Relaxed structures: I-4 ZnIn2Te4(100) on Cmcm SnSe(010)

1 cell of ZnIn2Te4(100) on 4 of SnSe(010), with [010] along [101]; the film is strained by −2.4% and −3.2% in the plane and +2.9% along its normal. The learned potential PET-MAD placed the film on the substrate, for up to three pairs of terminations. DFT then relaxed up to 6 Å on each side of the interface, with the rest of the substrate held and the rest of the film rigid, and the same atoms of each slab alone.

The interface (16 In, 32 Se, 32 Sn, 32 Te and 8 Zn atoms), relaxed in r2SCAN+rVV10:
120
Lattice="4.2284 4.2553 0 -8.4568 8.5105 0 0 0 64" pbc="T T F"
Sn -3.308 4.089 7.207
Sn 0.921 4.089 7.207
Sn -7.536 8.344 7.207
Sn -3.308 8.344 7.207
Se -1.036 2.057 7.452
Se -5.265 6.312 7.452
Se -1.036 6.312 7.452
Se -5.265 10.567 7.452
Se -3.156 4.179 9.907
Se 1.073 4.179 9.907
Se -7.384 8.434 9.907
Se -3.156 8.434 9.907
Sn -1.209 1.94 10.155
Sn -5.438 6.195 10.155
Sn -1.209 6.195 10.155
Sn -5.438 10.45 10.155
Sn 1.057 2.128 13.143
Sn -3.171 6.383 13.143
Sn 1.057 6.383 13.143
Sn -3.171 10.638 13.143
Se -1.057 4.255 13.389
Se 3.171 4.255 13.389
Se -5.285 8.511 13.389
Se -1.057 8.511 13.389
Se 1.057 2.128 15.849
Se -3.171 6.383 15.849
Se 1.057 6.383 15.849
Se -3.171 10.638 15.849
Sn -1.057 4.255 16.095
Sn 3.171 4.255 16.095
Sn -5.285 8.511 16.095
Sn -1.057 8.511 16.095
Sn -3.171 4.255 19.012
Sn 1.057 4.255 19.012
Sn -7.4 8.511 19.012
Sn -3.171 8.511 19.012
Se -1.057 2.128 19.258
Se -5.285 6.383 19.258
Se -1.057 6.383 19.258
Se -5.285 10.638 19.258
Se -3.171 4.255 21.718
Se 1.057 4.255 21.718
Se -7.4 8.511 21.718
Se -3.171 8.511 21.718
Sn -1.057 2.128 21.964
Sn -5.285 6.383 21.964
Sn -1.057 6.383 21.964
Sn -5.285 10.638 21.964
Sn -3.297 6.715 24.943
Sn 0.932 6.725 24.92
Sn -3.316 10.985 24.908
Sn 0.945 2.482 24.951
Se -1.164 4.369 25.115
Se 3.06 4.365 25.133
Se -5.411 8.607 25.095
Se -1.182 8.599 25.198
Se 0.953 6.5 27.632
Se -3.301 10.718 27.628
Se 0.94 2.234 27.678
Se -3.316 6.47 27.662
Sn -1.191 4.543 27.826
Sn -5.425 8.766 27.8
Sn 3.04 4.579 27.872
Sn -1.203 8.815 27.893
Te -5.329 10.697 30.838
Te -1.443 2.421 30.919
In 0.838 2.326 32.398
Zn 1.468 6.46 33.051
In -3.883 10.847 33.104
Te -3.302 4.541 34.09
Te -3.364 8.364 34.216
Te 1.197 4.324 34.435
Te -7.623 8.853 34.532
In -1.161 4.393 35.911
Zn -5.394 8.627 35.919
In -1.164 8.639 35.941
Te -5.407 10.913 37.275
Te -1.286 2.028 37.417
Te -5.154 6.624 37.592
Te -1.336 6.499 37.732
In 0.936 2.257 39.1
Zn 0.924 6.517 39.092
In -3.284 10.766 39.083
Te -3.293 4.53 40.44
Te -3.4 8.411 40.582
Te 1.189 4.496 40.758
Te -7.678 8.627 40.897
In -1.169 4.383 42.248
Zn -5.419 8.644 42.257
In -1.178 8.64 42.266
Te -5.407 10.913 43.606
Te -1.286 2.028 43.748
Te -5.154 6.624 43.923
Te -1.336 6.499 44.063
In 0.936 2.257 45.431
Zn 0.924 6.517 45.423
In -3.284 10.766 45.414
Te -3.293 4.53 46.772
Te -3.4 8.411 46.914
Te 1.189 4.496 47.089
Te -7.678 8.627 47.229
In -1.169 4.383 48.58
Zn -5.419 8.644 48.589
In -1.178 8.64 48.597
Te -5.407 10.913 49.938
Te -1.286 2.028 50.08
Te -5.154 6.624 50.255
Te -1.336 6.499 50.395
In 0.934 2.246 51.745
In -3.294 10.755 51.746
Zn 0.943 6.512 51.757
Te -3.485 4.509 53.128
Te -3.255 8.392 53.231
Te 1.226 4.466 53.442
Te -7.691 8.64 53.566
In -1.231 5.013 54.569
Zn -5.384 8.066 54.632
In -1.244 8.75 55.243
Te -1.027 6.469 56.812
Te -5.51 6.747 56.758

The strained slab of I-4 ZnIn2Te4(100) alone (16 In, 32 Te and 8 Zn atoms), relaxed in r2SCAN+rVV10:
56
Lattice="4.2284 4.2553 0 -8.4568 8.5105 0 0 0 40.32" pbc="T T F"
Te -1.422 2.355 7.233
Te -5.329 10.577 7.174
In 0.841 2.312 8.716
Zn 1.5 6.451 9.364
In -3.887 10.831 9.418
Te -3.29 4.523 10.423
Te -3.361 8.358 10.551
Te 1.204 4.31 10.75
Te -7.629 8.831 10.851
In -1.149 4.379 12.237
Zn -5.399 8.612 12.244
In -1.155 8.626 12.268
Te -5.399 10.899 13.6
Te -1.278 2.014 13.742
Te -5.146 6.61 13.917
Te -1.328 6.486 14.057
In 0.944 2.243 15.425
Zn 0.932 6.503 15.417
In -3.276 10.753 15.408
Te -3.285 4.517 16.766
Te -3.392 8.397 16.908
Te 1.197 4.482 17.083
Te -7.67 8.613 17.223
In -1.161 4.37 18.574
Zn -5.41 8.631 18.583
In -1.17 8.626 18.591
Te -5.399 10.899 19.931
Te -1.278 2.014 20.073
Te -5.146 6.61 20.249
Te -1.328 6.486 20.389
Zn 0.932 6.503 21.748
In -3.276 10.753 21.74
In 0.944 2.243 21.757
Te -3.285 4.517 23.097
Te -3.392 8.397 23.239
Te 1.197 4.482 23.414
Te -7.67 8.613 23.554
In -1.161 4.37 24.905
Zn -5.41 8.631 24.914
In -1.17 8.626 24.923
Te -5.399 10.899 26.263
Te -1.278 2.014 26.405
Te -5.146 6.61 26.58
Te -1.328 6.486 26.72
In 0.943 2.232 28.07
Zn 0.951 6.499 28.083
In -3.286 10.741 28.071
Te -3.477 4.495 29.453
Te -3.247 8.378 29.556
Te 1.234 4.452 29.767
Te -7.683 8.626 29.891
In -1.223 4.999 30.894
Zn -5.376 8.052 30.957
In -1.235 8.736 31.568
Te -1.019 6.455 33.138
Te -5.501 6.733 33.084
